Relaxed structures: Pnma Ca2Si(100) on Pm-3m BaSnO3(100)

2 cells of Ca2Si(100) on 5 of BaSnO3(100), with [010] along [012]; the film is strained by +2.5% and −4.1% in the plane and +0.6% along its normal. The learned potential PET-MAD placed the film on the substrate, for up to three pairs of terminations. DFT then relaxed up to 6 Å on each side of the interface, with the rest of the substrate held and the rest of the film rigid, and the same atoms of each slab alone.

The interface (25 Ba, 48 Ca, 75 O, 24 Si and 25 Sn atoms), relaxed in r2SCAN+rVV10:
197
Lattice="4.1233 8.2465 0 -8.2465 4.1233 0 0 0 56" pbc="T T F"
O -2.065 2.06 7.017
O -6.188 6.183 7.017
O -2.065 6.183 7.017
O 2.059 6.183 7.017
O -2.065 10.307 7.017
Ba -8.245 4.122 7.141
Ba -4.122 4.122 7.141
Ba 0.001 4.122 7.141
Ba -4.122 8.245 7.141
Ba 0.001 8.245 7.141
Sn -2.063 2.059 9.056
O 0 2.06 9.078
O -6.184 4.122 9.078
O -2.061 4.122 9.078
Sn -6.186 6.183 9.056
O -4.123 6.183 9.078
Sn -2.063 6.183 9.056
O 0 6.183 9.078
Sn 2.061 6.183 9.056
O -6.184 8.245 9.078
O -2.061 8.245 9.078
O 2.062 8.245 9.078
O -4.123 10.307 9.078
Sn -2.063 10.306 9.056
O 0 10.307 9.078
O -2.063 2.062 11.127
O -6.186 6.185 11.127
O -2.063 6.185 11.127
O 2.061 6.185 11.127
O -2.063 10.309 11.127
Ba -4.126 4.12 11.156
Ba -0.003 4.12 11.156
Ba -4.126 8.244 11.156
Ba -0.002 8.244 11.156
Ba 4.121 8.244 11.156
O -4.123 2.062 13.19
Sn -2.062 2.062 13.19
O 0 2.062 13.19
O -6.185 4.123 13.19
O -2.062 4.123 13.19
O 2.062 4.123 13.19
Sn -6.185 6.185 13.19
O -4.123 6.185 13.19
Sn -2.062 6.185 13.19
O 0 6.185 13.19
Sn 2.062 6.185 13.19
O -2.062 8.247 13.19
O 2.062 8.246 13.19
O -4.123 10.308 13.19
Sn -2.062 10.308 13.19
Ba 0 0 15.252
O -2.062 2.062 15.252
Ba -4.123 4.123 15.252
Ba 0 4.123 15.252
O -6.185 6.185 15.252
O -2.062 6.185 15.252
O 2.062 6.185 15.252
Ba -4.123 8.246 15.252
Ba 0 8.246 15.252
O -2.062 10.308 15.252
O -4.123 2.062 17.314
Sn -2.062 2.062 17.314
O 0 2.062 17.314
O -6.185 4.123 17.314
O -2.062 4.123 17.314
O 2.062 4.123 17.314
Sn -6.185 6.185 17.314
O -4.123 6.185 17.314
Sn -2.062 6.185 17.314
O 0 6.185 17.314
Sn 2.062 6.185 17.314
O -2.062 8.247 17.314
O 2.062 8.246 17.314
O -4.123 10.308 17.314
Sn -2.062 10.308 17.314
Ba 0 0 19.375
O -2.062 2.062 19.375
Ba -4.123 4.123 19.375
Ba 0 4.123 19.375
O -6.185 6.185 19.375
O -2.062 6.185 19.375
O 2.062 6.185 19.375
Ba -4.123 8.246 19.375
Ba 0 8.246 19.375
O -2.062 10.308 19.375
O 0.007 2.054 21.441
O -2.058 4.099 21.445
O 2.059 4.135 21.424
O -4.129 6.19 21.435
Sn -2.058 6.167 21.445
Sn 2.071 6.182 21.41
O -2.059 8.248 21.442
O 2.037 8.245 21.417
O -4.125 10.329 21.37
Sn -2.085 10.325 21.444
Sn -2.055 2.049 21.455
O -4.135 2.089 21.473
O -6.186 4.149 21.488
Sn -6.186 6.215 21.455
O 0.009 6.172 21.453
Ba -0.066 8.281 23.34
Ba -4.117 4.146 23.442
Ba -8.2 4.172 23.445
Ba -0.061 4.099 23.495
O -2.093 6.126 23.493
O 2.212 6.207 23.453
Ba -4.067 8.186 23.457
O -2.209 10.305 23.521
O -1.955 1.968 23.555
O -6.214 6.319 23.567
O 0.036 6.402 25.276
O 0.026 10.293 25.287
O -6.221 4.189 25.443
Sn 2.008 6.169 25.437
O -2.156 8.198 25.443
O -2.043 4.111 25.579
O -4.077 6.186 25.583
Sn -2.124 10.322 25.648
Sn -2.087 2.041 25.725
Sn -6.173 6.229 25.718
Sn -1.985 6.159 25.714
O -0.029 2.01 25.761
O -4.27 10.247 25.84
O 1.904 4.202 25.858
O 2.082 8.129 26.016
Ca -0.188 8.414 26.702
Ca -4.194 4.099 26.869
Ca -8.107 4.102 27.136
Ca -4.099 8.219 27.19
Ca -0.104 3.742 27.543
Si -5.973 6.052 28.432
Si -2.632 2.097 28.482
Si -1.445 6.419 28.453
Ca 1.498 7.406 29.026
Si -4.299 10.426 29.695
Ca -3.522 4.866 30.046
Ca -1.566 9.235 30.042
Ca -7.405 4.674 30.565
Ca -5.501 8.049 30.62
Ca -0.363 5.665 31.285
Ca -2.224 1.793 31.355
Si 2.462 6.968 31.824
Si -4.83 2.956 32.272
Si -2.768 7.08 32.272
Si 0.311 2.975 32.429
Ca -5.312 5.771 32.986
Ca -3.251 9.894 32.986
Ca -2.062 4.15 34.001
Ca -0.001 8.273 34.001
Ca -0.158 0.618 34.316
Ca 1.903 4.741 34.316
Ca -5.153 3.119 35.329
Ca -3.091 7.242 35.329
Si -5.632 5.926 36.043
Si -3.57 10.049 36.043
Si -2.541 1.806 36.089
Si -0.479 5.929 36.089
Ca 0.003 3.119 36.801
Ca 2.064 7.242 36.801
Ca -3.25 4.741 37.816
Ca -1.188 8.864 37.816
Ca -7.216 4.148 38.133
Ca -5.155 8.271 38.133
Ca -2.219 1.648 39.145
Ca -0.157 5.771 39.145
Si -4.83 2.956 39.907
Si 0.322 2.959 39.863
Si -2.768 7.08 39.907
Si 2.384 7.083 39.863
Ca -5.312 5.771 40.62
Ca -3.251 9.894 40.62
Ca -2.062 4.15 41.635
Ca -0.001 8.273 41.635
Ca -0.158 0.618 41.95
Ca 1.903 4.741 41.95
Ca -5.153 3.119 42.963
Ca -3.091 7.242 42.963
Si -2.541 1.806 43.723
Si -5.632 5.926 43.677
Si -0.479 5.929 43.723
Si -3.57 10.049 43.677
Ca 0.016 3.104 44.397
Ca 2.078 7.228 44.397
Ca -3.233 4.734 45.46
Ca -1.172 8.857 45.46
Ca -7.201 4.136 45.843
Ca -5.139 8.259 45.843
Ca -2.066 1.567 46.701
Ca -0.004 5.69 46.701
Si 0.39 2.914 47.389
Si 2.452 7.037 47.389
Si -4.701 2.884 47.773
Si -2.639 7.007 47.773
Ca -5.407 5.812 48.469
Ca -3.345 9.935 48.469
Ca -2.125 4.168 48.911
Ca -0.063 8.291 48.911

The strained slab of Pnma Ca2Si(100) alone (48 Ca and 24 Si atoms), relaxed in r2SCAN+rVV10:
72
Lattice="4.1233 8.2465 0 -8.2465 4.1233 0 0 0 35.84" pbc="T T F"
Ca -0.302 0.747 6.962
Ca 1.76 4.871 6.962
Ca -5.255 3.225 7.375
Ca -3.194 7.348 7.374
Si -5.972 6.159 8.108
Si -3.91 10.282 8.108
Si -2.823 2.009 8.518
Si -0.762 6.133 8.518
Ca -0.362 3.356 9.161
Ca 1.7 7.478 9.161
Ca -3.483 4.916 10.012
Ca -1.421 9.039 10.012
Ca -7.435 4.314 10.433
Ca -5.373 8.437 10.433
Ca -2.455 1.825 11.48
Ca -0.393 5.948 11.48
Si -5.053 3.126 12.206
Si 0.143 3.103 12.181
Si -2.991 7.249 12.206
Si 2.205 7.226 12.182
Ca -5.535 5.94 12.919
Ca -3.473 10.064 12.919
Ca -2.285 4.319 13.934
Ca -0.223 8.443 13.934
Ca -0.381 0.787 14.249
Ca 1.681 4.91 14.249
Ca -5.375 3.288 15.263
Ca -3.314 7.412 15.263
Si -2.763 1.975 16.023
Si -5.854 6.095 15.977
Si -0.702 6.098 16.023
Si -3.793 10.218 15.977
Ca -0.22 3.288 16.735
Ca 1.842 7.411 16.735
Ca -3.472 4.91 17.75
Ca -1.41 9.033 17.75
Ca -7.439 4.317 18.066
Ca -5.377 8.441 18.066
Ca -2.441 1.817 19.079
Ca -0.379 5.94 19.079
Si -5.053 3.126 19.84
Si 0.1 3.129 19.797
Si -2.991 7.249 19.84
Si 2.161 7.252 19.797
Ca -5.535 5.94 20.554
Ca -3.473 10.064 20.554
Ca -2.285 4.319 21.568
Ca -0.223 8.443 21.568
Ca -0.381 0.787 21.884
Ca 1.681 4.91 21.884
Ca -5.375 3.288 22.897
Ca -3.314 7.412 22.897
Si -5.854 6.095 23.611
Si -3.793 10.218 23.611
Si -2.763 1.975 23.657
Si -0.702 6.098 23.657
Ca -0.206 3.274 24.331
Ca 1.856 7.397 24.331
Ca -3.456 4.903 25.393
Ca -1.394 9.026 25.393
Ca -7.423 4.305 25.777
Ca -5.361 8.428 25.777
Ca -2.288 1.736 26.634
Ca -0.226 5.859 26.634
Si 0.168 3.083 27.322
Si 2.229 7.207 27.322
Si -4.923 3.053 27.706
Si -2.862 7.176 27.706
Ca -5.629 5.981 28.402
Ca -3.568 10.104 28.402
Ca -2.348 4.337 28.844
Ca -0.286 8.46 28.844
